Relaxed crystal structures

InGa2Ge3 (P6/mmm), relaxed in r2SCAN:
{"group": "P6/mmm", "cell": {"a": 5.041, "c": 5.426}, "sites": [["In", "1a", 0, 0, 0], ["Ga", "2d", "1/3", "2/3", 0.5], ["Ge", "1b", 0, 0, 0.5], ["Ge", "2c", "1/3", "2/3", 0]]}

InGa2Ge3 (Imm2), relaxed in r2SCAN:
{"group": "Imm2", "cell": {"a": 4.317, "b": 9.463, "c": 6.799}, "sites": [["In", "2a", 0, 0, 0], ["Ga", "4d", 0, 0.3329, -0.0126], ["Ge", "2b", 0, 0.5, 0.2802], ["Ge", "4d", 0, 0.1841, 0.3083]]}

GaGe (Imm2), relaxed in r2SCAN:
{"group": "Imm2", "cell": {"a": 3.056, "b": 4.238, "c": 6.607}, "sites": [["Ga", "2a", 0, 0, 0], ["Ge", "2b", 0, 0.5, 0.1892]]}

InGa2Ge3 (Amm2), relaxed in r2SCAN:
{"group": "Amm2", "cell": {"a": 4.024, "b": 4.014, "c": 211.791}, "sites": [["Ge", "2a", 0, 0, 0], ["Ge", "2b", 0.5, 0, 0.0067], ["Ge", "2b", 0.5, 0.5, 0.0135], ["Ge", "2a", 0, 0.5, 0.0202], ["Ge", "2a", 0, 0, 0.0269], ["Ge", "2b", 0.5, 0, 0.0336], ["Ge", "2b", 0.5, 0.5, 0.0403], ["Ge", "2a", 0, 0.5, 0.047], ["Ge", "2a", 0, 0, 0.0537], ["Ge", "2b", 0.5, 0, 0.0604], ["Ge", "2b", 0.5, 0.5, 0.0671], ["Ge", "2a", 0, 0.5, 0.0737], ["Ge", "2a", 0, 0, 0.0804], ["Ge", "2b", 0.5, 0, 0.0871], ["Ge", "2b", 0.5, 0.5, 0.0938], ["Ge", "2a", 0, 0.5, 0.1005], ["Ge", "2a", 0, 0, 0.1072], ["Ge", "2b", 0.5, 0, 0.1139], ["Ge", "2b", 0.5, 0.5, 0.1206], ["Ge", "2a", 0, 0.5, 0.1273], ["Ge", "2a", 0, 0, 0.134], ["Ge", "2b", 0.5, 0, 0.1407], ["Ge", "2b", 0.5, 0.5, 0.1474], ["Ge", "2a", 0, 0.5, 0.154], ["Ge", "2a", 0, 0, 0.1607], ["Ge", "2b", 0.5, 0, 0.1674], ["Ge", "2b", 0.5, 0.5, 0.1741], ["Ge", "2a", 0, 0.5, 0.1808], ["Ge", "2a", 0, 0, 0.1875], ["Ge", "2b", 0.5, 0, 0.1942], ["Ge", "2b", 0.5, 0.5, 0.2009], ["Ge", "2a", 0, 0.5, 0.2076], ["Ge", "2a", 0, 0, 0.2143], ["Ge", "2b", 0.5, 0, 0.221], ["Ge", "2b", 0.5, 0.5, 0.2277], ["Ge", "2a", 0, 0.5, 0.2344], ["Ge", "2a", 0, 0, 0.2411], ["Ge", "2b", 0.5, 0, 0.2478], ["Ge", "2b", 0.5, 0.5, 0.2548], ["Ga", "2a", 0, 0.5, 0.2623], ["Ga", "2b", 0.5, 0, 0.2651], ["Ga", "2a", 0, 0, 0.2734], ["Ga", "2b", 0.5, 0.5, 0.2753], ["Ga", "2a", 0, 0.5, 0.2843], ["Ga", "2b", 0.5, 0, 0.286], ["Ga", "2a", 0, 0, 0.2951], ["Ga", "2b", 0.5, 0.5, 0.2961], ["Ga", "2a", 0, 0.5, 0.3055], ["Ga", "2b", 0.5, 0, 0.3068], ["Ga", "2a", 0, 0, 0.3164], ["Ga", "2b", 0.5, 0.5, 0.3169], ["Ga", "2a", 0, 0.5, 0.3265], ["Ga", "2b", 0.5, 0, 0.3276], ["Ga", "2a", 0, 0, 0.3372], ["Ga", "2b", 0.5, 0.5, 0.3377], ["Ga", "2a", 0, 0.5, 0.3474], ["Ga", "2b", 0.5, 0, 0.3483], ["Ga", "2a", 0, 0, 0.358], ["Ga", "2b", 0.5, 0.5, 0.3586], ["Ga", "2a", 0, 0.5, 0.3684], ["Ga", "2b", 0.5, 0, 0.369], ["Ga", "2a", 0, 0, 0.3788], ["Ga", "2b", 0.5, 0.5, 0.3794], ["Ga", "2a", 0, 0.5, 0.389], ["Ga", "2b", 0.5, 0, 0.3893], ["In", "2a", 0, 0, 0.3997], ["In", "2b", 0.5, 0.5, 0.407], ["In", "2a", 0, 0, 0.4151], ["In", "2b", 0.5, 0.5, 0.4225], ["In", "2a", 0, 0, 0.4303], ["In", "2b", 0.5, 0.5, 0.4379], ["In", "2a", 0, 0, 0.4456], ["In", "2b", 0.5, 0.5, 0.4535], ["In", "2a", 0, 0, 0.4613], ["In", "2b", 0.5, 0.5, 0.4693], ["In", "2a", 0, 0, 0.4767], ["In", "2b", 0.5, 0.5, 0.4846], ["In", "2a", 0, 0, 0.4915]]}

InGa2Ge3 (Ama2), relaxed in r2SCAN:
{"group": "Ama2", "cell": {"a": 4.07, "b": 5.412, "c": 148.526}, "sites": [["Ge", "4b", 0.25, 0.1285, 0], ["Ge", "4b", 0.25, 0.3754, 0.0138], ["Ge", "4b", 0.25, 0.1251, 0.0275], ["Ge", "4b", 0.25, 0.3748, 0.0412], ["Ge", "4b", 0.25, 0.1251, 0.0549], ["Ge", "4b", 0.25, 0.3749, 0.0686], ["Ge", "4b", 0.25, 0.125, 0.0823], ["Ge", "4b", 0.25, 0.375, 0.096], ["Ge", "4b", 0.25, 0.125, 0.1097], ["Ge", "4b", 0.25, 0.375, 0.1234], ["Ge", "4b", 0.25, 0.1251, 0.1371], ["Ge", "4b", 0.25, 0.3749, 0.1508], ["Ge", "4b", 0.25, 0.1251, 0.1645], ["Ge", "4b", 0.25, 0.3749, 0.1782], ["Ge", "4b", 0.25, 0.1252, 0.1919], ["Ge", "4b", 0.25, 0.3747, 0.2056], ["Ge", "4b", 0.25, 0.1255, 0.2194], ["Ge", "4b", 0.25, 0.3704, 0.2332], ["Ga", "4b", 0.25, 0.1574, 0.2481], ["Ga", "4b", 0.25, 0.6686, 0.2577], ["Ga", "4b", 0.25, 0.833, 0.2736], ["Ga", "4b", 0.25, 0.3311, 0.2831], ["Ga", "4b", 0.25, 0.1673, 0.299], ["Ga", "4b", 0.25, 0.6679, 0.3087], ["Ga", "4b", 0.25, 0.8333, 0.3246], ["Ga", "4b", 0.25, 0.3317, 0.3342], ["Ga", "4b", 0.25, 0.166, 0.3501], ["Ga", "4b", 0.25, 0.6673, 0.3596], ["Ga", "4b", 0.25, 0.8362, 0.3756], ["Ga", "4b", 0.25, 0.3409, 0.3847], ["In", "4b", 0.25, 0.2351, 0.4027], ["In", "4b", 0.25, 0.7401, 0.4183], ["In", "4b", 0.25, 0.2495, 0.4344], ["In", "4b", 0.25, 0.7556, 0.4512], ["In", "4b", 0.25, 0.2677, 0.4675], ["In", "4b", 0.25, 0.7829, 0.4828]]}

InGa2Ge3 (Cm), relaxed in r2SCAN:
{"group": "Cm", "cell": {"a": 216.272, "b": 4.009, "c": 4.004, "beta": 89.03}, "sites": [["Ge", "2a", 0, 0, 0], ["Ge", "2a", 0.0066, 0, 0.4939], ["Ge", "2a", 0.0132, 0.5, 0.4888], ["Ge", "2a", 0.0198, 0.5, -0.0173], ["Ge", "2a", 0.0264, 0, -0.0231], ["Ge", "2a", 0.033, 0, 0.4708], ["Ge", "2a", 0.0395, 0.5, 0.465], ["Ge", "2a", 0.0461, 0.5, -0.0411], ["Ge", "2a", 0.0527, 0, -0.047], ["Ge", "2a", 0.0592, 0, 0.4469], ["Ge", "2a", 0.0658, 0.5, 0.4409], ["Ge", "2a", 0.0724, 0.5, -0.0651], ["Ge", "2a", 0.0789, 0, -0.0711], ["Ge", "2a", 0.0855, 0, 0.4228], ["Ge", "2a", 0.0921, 0.5, 0.4168], ["Ge", "2a", 0.0986, 0.5, -0.0892], ["Ge", "2a", 0.1052, 0, -0.0952], ["Ge", "2a", 0.1118, 0, 0.3988], ["Ge", "2a", 0.1183, 0.5, 0.3928], ["Ge", "2a", 0.1249, 0.5, -0.1132], ["Ge", "2a", 0.1315, 0, -0.1193], ["Ge", "2a", 0.138, 0, 0.3747], ["Ge", "2a", 0.1446, 0.5, 0.3686], ["Ge", "2a", 0.1512, 0.5, -0.1374], ["Ge", "2a", 0.1577, 0, -0.1434], ["Ge", "2a", 0.1643, 0, 0.3506], ["Ge", "2a", 0.1709, 0.5, 0.3446], ["Ge", "2a", 0.1774, 0.5, -0.1614], ["Ge", "2a", 0.184, 0, -0.1674], ["Ge", "2a", 0.1906, 0, 0.3266], ["Ge", "2a", 0.1972, 0.5, 0.3205], ["Ge", "2a", 0.2037, 0.5, -0.1855], ["Ge", "2a", 0.2103, 0, -0.1915], ["Ge", "2a", 0.2169, 0, 0.3025], ["Ge", "2a", 0.2234, 0.5, 0.2962], ["Ge", "2a", 0.23, 0.5, -0.2097], ["Ge", "2a", 0.2366, 0, -0.2165], ["Ge", "2a", 0.2433, 0, 0.2779], ["Ge", "2a", 0.2498, 0.5, 0.2679], ["Ga", "2a", 0.2562, 0.5, -0.2366], ["Ga", "2a", 0.2632, 0, 0.7448], ["Ga", "2a", 0.2711, 0.5, 0.7765], ["Ga", "2a", 0.2715, 0, 0.2552], ["Ga", "2a", 0.2802, 0.5, 0.3001], ["Ga", "2a", 0.2821, 0, -0.1988], ["Ga", "2a", 0.2924, 0.5, 0.2953], ["Ga", "2a", 0.2941, 0, 0.7979], ["Ga", "2a", 0.303, 0.5, -0.2033], ["Ga", "2a", 0.3029, 0, 0.2958], ["Ga", "2a", 0.3152, 0.5, 0.789], ["Ga", "2a", 0.3151, 0, 0.2898], ["Ga", "2a", 0.3247, 0.5, 0.2821], ["Ga", "2a", 0.3245, 0, -0.2178], ["Ga", "2a", 0.3368, 0.5, 0.2674], ["Ga", "2a", 0.3367, 0, 0.7682], ["Ga", "2a", 0.3463, 0.5, -0.2394], ["Ga", "2a", 0.3463, 0, 0.2605], ["Ga", "2a", 0.3585, 0.5, 0.751], ["Ga", "2a", 0.3586, 0, 0.2501], ["Ga", "2a", 0.3681, 0.5, 0.2417], ["Ga", "2a", 0.3679, 0, -0.2579], ["Ga", "2a", 0.3802, 0.5, 0.2317], ["Ga", "2a", 0.3799, 0, 0.7306], ["Ga", "2a", 0.3896, 0.5, -0.2777], ["Ga", "2a", 0.3897, 0, 0.2226], ["In", "2a", 0.4001, 0, 0.7167], ["In", "2a", 0.4074, 0.5, 0.235], ["In", "2a", 0.4154, 0, -0.2192], ["In", "2a", 0.4228, 0.5, 0.3115], ["In", "2a", 0.4307, 0, -0.1505], ["In", "2a", 0.4383, 0.5, 0.372], ["In", "2a", 0.446, 0, -0.1082], ["In", "2a", 0.4538, 0.5, 0.4153], ["In", "2a", 0.4615, 0, -0.0559], ["In", "2a", 0.4697, 0.5, 0.4845], ["In", "2a", 0.4771, 0, 0.0001], ["In", "2a", 0.4849, 0.5, 0.5148], ["In", "2a", 0.4917, 0, 0.0166]]}

InGa2Ge3 (Cm), relaxed in r2SCAN:
{"group": "Cm", "cell": {"a": 7.119, "b": 4.067, "c": 113.549, "beta": 90.6}, "sites": [["Ge", "2a", 0, 0, 0], ["Ge", "2a", 0.3336, 0, 0.0071], ["Ge", "2a", 0.3369, 0, 0.0288], ["Ge", "2a", 0.6704, 0, 0.0358], ["Ge", "2a", 0.6738, 0, 0.0575], ["Ge", "2a", 0.0074, 0, 0.0645], ["Ge", "2a", 0.0107, 0, 0.0862], ["Ge", "2a", 0.3443, 0, 0.0932], ["Ge", "2a", 0.3476, 0, 0.1149], ["Ge", "2a", 0.6812, 0, 0.1219], ["Ge", "2a", 0.6845, 0, 0.1436], ["Ge", "2a", 0.0181, 0, 0.1506], ["Ge", "2a", 0.0214, 0, 0.1722], ["Ge", "2a", 0.355, 0, 0.1792], ["Ge", "2a", 0.3583, 0, 0.2009], ["Ge", "2a", 0.6919, 0, 0.2079], ["Ge", "2a", 0.6953, 0, 0.2296], ["Ge", "2a", 0.0288, 0, 0.2366], ["Ge", "2a", 0.0322, 0, 0.2583], ["Ge", "2a", 0.3657, 0, 0.2653], ["Ge", "2a", 0.3691, 0, 0.287], ["Ge", "2a", 0.7026, 0, 0.294], ["Ge", "2a", 0.7059, 0, 0.3157], ["Ge", "2a", 0.0395, 0, 0.3227], ["Ge", "2a", 0.0428, 0, 0.3443], ["Ge", "2a", 0.3764, 0, 0.3513], ["Ge", "2a", 0.3797, 0, 0.373], ["Ge", "2a", 0.7133, 0, 0.38], ["Ge", "2a", 0.7165, 0, 0.4017], ["Ge", "2a", 0.0501, 0, 0.4087], ["Ge", "2a", 0.0533, 0, 0.4304], ["Ge", "2a", 0.3869, 0, 0.4374], ["Ge", "2a", 0.3903, 0, 0.4591], ["Ge", "2a", 0.7238, 0, 0.4661], ["Ge", "2a", 0.7225, 0, 0.4878], ["Ge", "2a", 0.0557, 0, 0.4949], ["Ga", "2a", 0.1101, 0, 0.5165], ["Ga", "2a", 0.4377, 0, 0.524], ["Ga", "2a", 0.8822, 0, 0.538], ["Ga", "2a", 0.5679, 0, 0.5467], ["Ga", "2a", 0.085, 0, 0.5605], ["Ga", "2a", 0.4012, 0, 0.5687], ["Ga", "2a", 0.912, 0, 0.5828], ["Ga", "2a", 0.5964, 0, 0.5908], ["Ga", "2a", 0.1002, 0, 0.605], ["Ga", "2a", 0.4187, 0, 0.613], ["Ga", "2a", 0.9188, 0, 0.6273], ["Ga", "2a", 0.6034, 0, 0.6353], ["Ga", "2a", 0.1033, 0, 0.6496], ["Ga", "2a", 0.4222, 0, 0.6577], ["Ga", "2a", 0.9263, 0, 0.6719], ["Ga", "2a", 0.6103, 0, 0.68], ["Ga", "2a", 0.1096, 0, 0.6943], ["Ga", "2a", 0.4285, 0, 0.7023], ["Ga", "2a", 0.936, 0, 0.7167], ["Ga", "2a", 0.6184, 0, 0.7247], ["Ga", "2a", 0.1222, 0, 0.739], ["Ga", "2a", 0.4428, 0, 0.747], ["Ga", "2a", 0.9538, 0, 0.7621], ["Ga", "2a", 0.6268, 0, 0.77], ["In", "2a", 0.3086, 0, 0.7845], ["In", "2a", 0.658, 0, 0.8023], ["In", "2a", 0.9897, 0, 0.82], ["In", "2a", 0.3242, 0, 0.8372], ["In", "2a", 0.6579, 0, 0.8548], ["In", "2a", 0.9931, 0, 0.8725], ["In", "2a", 0.3283, 0, 0.8897], ["In", "2a", 0.662, 0, 0.9073], ["In", "2a", 0.9945, 0, 0.9249], ["In", "2a", 0.3298, 0, 0.9423], ["In", "2a", 0.6641, 0, 0.96], ["In", "2a", -0.0013, 0, 0.9765]]}

InGa2Ge3 (R3m), relaxed in r2SCAN:
{"group": "R3m", "cell": {"a": 3.998, "c": 60.603}, "sites": [["In", "3a", 0, 0, 0], ["In", "3a", 0, 0, 0.2994], ["Ga", "3a", 0, 0, 0.0921], ["Ga", "3a", 0, 0, 0.3629], ["Ga", "3a", 0, 0, 0.4075], ["Ga", "3a", 0, 0, 0.7195], ["Ge", "3a", 0, 0, 0.1328], ["Ge", "3a", 0, 0, 0.2551], ["Ge", "3a", 0, 0, 0.534], ["Ge", "3a", 0, 0, 0.5746], ["Ge", "3a", 0, 0, 0.8132], ["Ge", "3a", 0, 0, 0.8538]]}

InGa2Ge3 (P3m1), relaxed in r2SCAN:
{"group": "P3m1", "cell": {"a": 4.001, "c": 117.307}, "sites": [["Ge", "1a", 0, 0, 0], ["Ge", "1b", "1/3", "2/3", 0.0071], ["Ge", "1b", "1/3", "2/3", 0.0281], ["Ge", "1c", "2/3", "1/3", 0.0351], ["Ge", "1c", "2/3", "1/3", 0.0561], ["Ge", "1a", 0, 0, 0.0631], ["Ge", "1a", 0, 0, 0.0841], ["Ge", "1b", "1/3", "2/3", 0.0911], ["Ge", "1b", "1/3", "2/3", 0.112], ["Ge", "1c", "2/3", "1/3", 0.1191], ["Ge", "1c", "2/3", "1/3", 0.14], ["Ge", "1a", 0, 0, 0.147], ["Ge", "1a", 0, 0, 0.168], ["Ge", "1b", "1/3", "2/3", 0.175], ["Ge", "1b", "1/3", "2/3", 0.1959], ["Ge", "1c", "2/3", "1/3", 0.2029], ["Ge", "1c", "2/3", "1/3", 0.2238], ["Ge", "1a", 0, 0, 0.2309], ["Ge", "1a", 0, 0, 0.252], ["Ge", "1c", "2/3", "1/3", 0.2591], ["Ge", "1c", "2/3", "1/3", 0.2801], ["Ge", "1a", 0, 0, 0.2872], ["Ge", "1a", 0, 0, 0.3081], ["Ge", "1b", "1/3", "2/3", 0.3151], ["Ge", "1b", "1/3", "2/3", 0.3361], ["Ge", "1c", "2/3", "1/3", 0.3431], ["Ge", "1c", "2/3", "1/3", 0.364], ["Ge", "1a", 0, 0, 0.371], ["Ge", "1a", 0, 0, 0.392], ["Ge", "1b", "1/3", "2/3", 0.399], ["Ge", "1b", "1/3", "2/3", 0.42], ["Ge", "1c", "2/3", "1/3", 0.427], ["Ge", "1c", "2/3", "1/3", 0.4479], ["Ge", "1a", 0, 0, 0.455], ["Ge", "1a", 0, 0, 0.4759], ["Ge", "1b", "1/3", "2/3", 0.483], ["Ga", "1b", "1/3", "2/3", 0.5041], ["Ga", "1c", "2/3", "1/3", 0.5142], ["Ga", "1a", 0, 0, 0.5253], ["Ga", "1c", "2/3", "1/3", 0.5371], ["Ga", "1a", 0, 0, 0.5492], ["Ga", "1b", "1/3", "2/3", 0.5614], ["Ga", "1c", "2/3", "1/3", 0.5729], ["Ga", "1b", "1/3", "2/3", 0.5844], ["Ga", "1c", "2/3", "1/3", 0.5961], ["Ga", "1a", 0, 0, 0.6084], ["Ga", "1b", "1/3", "2/3", 0.6202], ["Ga", "1a", 0, 0, 0.6316], ["Ga", "1b", "1/3", "2/3", 0.6432], ["Ga", "1c", "2/3", "1/3", 0.6553], ["Ga", "1a", 0, 0, 0.6673], ["Ga", "1c", "2/3", "1/3", 0.6785], ["Ga", "1a", 0, 0, 0.6904], ["Ga", "1b", "1/3", "2/3", 0.7023], ["Ga", "1c", "2/3", "1/3", 0.7143], ["Ga", "1b", "1/3", "2/3", 0.7254], ["Ga", "1c", "2/3", "1/3", 0.7375], ["Ga", "1a", 0, 0, 0.749], ["Ga", "1b", "1/3", "2/3", 0.7613], ["Ga", "1a", 0, 0, 0.7716], ["In", "1c", "2/3", "1/3", 0.7857], ["In", "1b", "1/3", "2/3", 0.8037], ["In", "1a", 0, 0, 0.8211], ["In", "1c", "2/3", "1/3", 0.8385], ["In", "1b", "1/3", "2/3", 0.856], ["In", "1a", 0, 0, 0.8735], ["In", "1c", "2/3", "1/3", 0.8908], ["In", "1b", "1/3", "2/3", 0.9082], ["In", "1a", 0, 0, 0.9258], ["In", "1c", "2/3", "1/3", 0.9433], ["In", "1b", "1/3", "2/3", 0.9608], ["In", "1a", 0, 0, 0.9773]]}

InGa2Ge3 (P3m1), relaxed in r2SCAN:
{"group": "P3m1", "cell": {"a": 4.027, "c": 115.844}, "sites": [["Ge", "1a", 0, 0, 0], ["Ge", "1b", "1/3", "2/3", 0.0071], ["Ge", "1b", "1/3", "2/3", 0.0284], ["Ge", "1c", "2/3", "1/3", 0.0354], ["Ge", "1c", "2/3", "1/3", 0.0567], ["Ge", "1a", 0, 0, 0.0637], ["Ge", "1a", 0, 0, 0.0849], ["Ge", "1b", "1/3", "2/3", 0.092], ["Ge", "1b", "1/3", "2/3", 0.1132], ["Ge", "1c", "2/3", "1/3", 0.1202], ["Ge", "1c", "2/3", "1/3", 0.1415], ["Ge", "1a", 0, 0, 0.1485], ["Ge", "1a", 0, 0, 0.1697], ["Ge", "1b", "1/3", "2/3", 0.1768], ["Ge", "1b", "1/3", "2/3", 0.198], ["Ge", "1c", "2/3", "1/3", 0.205], ["Ge", "1c", "2/3", "1/3", 0.2262], ["Ge", "1a", 0, 0, 0.2333], ["Ge", "1a", 0, 0, 0.2545], ["Ge", "1b", "1/3", "2/3", 0.2615], ["Ge", "1b", "1/3", "2/3", 0.2827], ["Ge", "1c", "2/3", "1/3", 0.2898], ["Ge", "1c", "2/3", "1/3", 0.311], ["Ge", "1a", 0, 0, 0.318], ["Ge", "1a", 0, 0, 0.3393], ["Ge", "1b", "1/3", "2/3", 0.3463], ["Ge", "1b", "1/3", "2/3", 0.3675], ["Ge", "1c", "2/3", "1/3", 0.3746], ["Ge", "1c", "2/3", "1/3", 0.3958], ["Ge", "1a", 0, 0, 0.4028], ["Ge", "1a", 0, 0, 0.424], ["Ge", "1b", "1/3", "2/3", 0.4311], ["Ge", "1b", "1/3", "2/3", 0.4523], ["Ge", "1c", "2/3", "1/3", 0.4593], ["Ge", "1c", "2/3", "1/3", 0.4806], ["Ge", "1a", 0, 0, 0.4877], ["Ga", "1a", 0, 0, 0.5089], ["Ga", "1b", "1/3", "2/3", 0.5178], ["Ga", "1c", "2/3", "1/3", 0.529], ["Ga", "1b", "1/3", "2/3", 0.5406], ["In", "1a", 0, 0, 0.5548], ["In", "1c", "2/3", "1/3", 0.5731], ["Ga", "1b", "1/3", "2/3", 0.5878], ["Ga", "1a", 0, 0, 0.5982], ["Ga", "1b", "1/3", "2/3", 0.6107], ["Ga", "1a", 0, 0, 0.6212], ["In", "1c", "2/3", "1/3", 0.6358], ["In", "1b", "1/3", "2/3", 0.654], ["Ga", "1a", 0, 0, 0.6686], ["Ga", "1c", "2/3", "1/3", 0.679], ["Ga", "1a", 0, 0, 0.6915], ["Ga", "1c", "2/3", "1/3", 0.7019], ["In", "1b", "1/3", "2/3", 0.7165], ["In", "1a", 0, 0, 0.7347], ["Ga", "1c", "2/3", "1/3", 0.7494], ["Ga", "1b", "1/3", "2/3", 0.7598], ["Ga", "1c", "2/3", "1/3", 0.7723], ["Ga", "1b", "1/3", "2/3", 0.7827], ["In", "1a", 0, 0, 0.7974], ["In", "1c", "2/3", "1/3", 0.8156], ["Ga", "1b", "1/3", "2/3", 0.8302], ["Ga", "1a", 0, 0, 0.8406], ["Ga", "1b", "1/3", "2/3", 0.8532], ["Ga", "1a", 0, 0, 0.8635], ["In", "1c", "2/3", "1/3", 0.8782], ["In", "1b", "1/3", "2/3", 0.8965], ["Ga", "1a", 0, 0, 0.9111], ["Ga", "1c", "2/3", "1/3", 0.9219], ["Ga", "1a", 0, 0, 0.9338], ["Ga", "1c", "2/3", "1/3", 0.9448], ["In", "1b", "1/3", "2/3", 0.9601], ["In", "1a", 0, 0, 0.977]]}

InGa2Ge3 (P-3m1), relaxed in r2SCAN:
{"group": "P-3m1", "cell": {"a": 4.028, "c": 115.752}, "sites": [["Ge", "2c", 0, 0, 0.0106], ["Ge", "2d", "1/3", "2/3", 0.0177], ["Ge", "2d", "1/3", "2/3", 0.0391], ["Ge", "2c", 0, 0, 0.0461], ["Ge", "2c", 0, 0, 0.0674], ["Ge", "2d", "2/3", "1/3", 0.0744], ["Ge", "2d", "2/3", "1/3", 0.0956], ["Ge", "2d", "1/3", "2/3", 0.1027], ["Ge", "2d", "1/3", "2/3", 0.1239], ["Ge", "2c", 0, 0, 0.1309], ["Ge", "2c", 0, 0, 0.1522], ["Ge", "2d", "2/3", "1/3", 0.1592], ["Ge", "2d", "2/3", "1/3", 0.1805], ["Ge", "2d", "1/3", "2/3", 0.1875], ["Ge", "2d", "1/3", "2/3", 0.2088], ["Ge", "2c", 0, 0, 0.2158], ["Ge", "2c", 0, 0, 0.2371], ["Ge", "2d", "2/3", "1/3", 0.2442], ["In", "2d", "2/3", "1/3", 0.2673], ["Ga", "2c", 0, 0, 0.2808], ["Ga", "2d", "1/3", "2/3", 0.2916], ["Ga", "2c", 0, 0, 0.3037], ["Ga", "2d", "1/3", "2/3", 0.3145], ["In", "2d", "2/3", "1/3", 0.3293], ["In", "2c", 0, 0, 0.3475], ["Ga", "2d", "1/3", "2/3", 0.3623], ["Ga", "2d", "2/3", "1/3", 0.3728], ["Ga", "2d", "1/3", "2/3", 0.3853], ["Ga", "2d", "2/3", "1/3", 0.3957], ["In", "2c", 0, 0, 0.4103], ["In", "2d", "1/3", "2/3", 0.4285], ["Ga", "2d", "2/3", "1/3", 0.4431], ["Ga", "2c", 0, 0, 0.4534], ["Ga", "2d", "2/3", "1/3", 0.466], ["Ga", "2c", 0, 0, 0.4763], ["In", "2d", "1/3", "2/3", 0.4909]]}

InGa2Ge3 (R3m), relaxed in r2SCAN:
{"group": "R3m", "cell": {"a": 4.017, "c": 118.066}, "sites": [["In", "3a", 0, 0, 0], ["In", "3a", 0, 0, 0.0361], ["In", "3a", 0, 0, 0.0974], ["In", "3a", 0, 0, 0.3515], ["Ga", "3a", 0, 0, 0.2867], ["Ga", "3a", 0, 0, 0.3085], ["Ga", "3a", 0, 0, 0.395], ["Ga", "3a", 0, 0, 0.4174], ["Ga", "3a", 0, 0, 0.6298], ["Ga", "3a", 0, 0, 0.652], ["Ga", "3a", 0, 0, 0.7176], ["Ga", "3a", 0, 0, 0.74], ["Ge", "3a", 0, 0, 0.12], ["Ge", "3a", 0, 0, 0.1826], ["Ge", "3a", 0, 0, 0.2034], ["Ge", "3a", 0, 0, 0.266], ["Ge", "3a", 0, 0, 0.4882], ["Ge", "3a", 0, 0, 0.509], ["Ge", "3a", 0, 0, 0.5715], ["Ge", "3a", 0, 0, 0.5923], ["Ge", "3a", 0, 0, 0.7937], ["Ge", "3a", 0, 0, 0.8146], ["Ge", "3a", 0, 0, 0.8771], ["Ge", "3a", 0, 0, 0.8979]]}
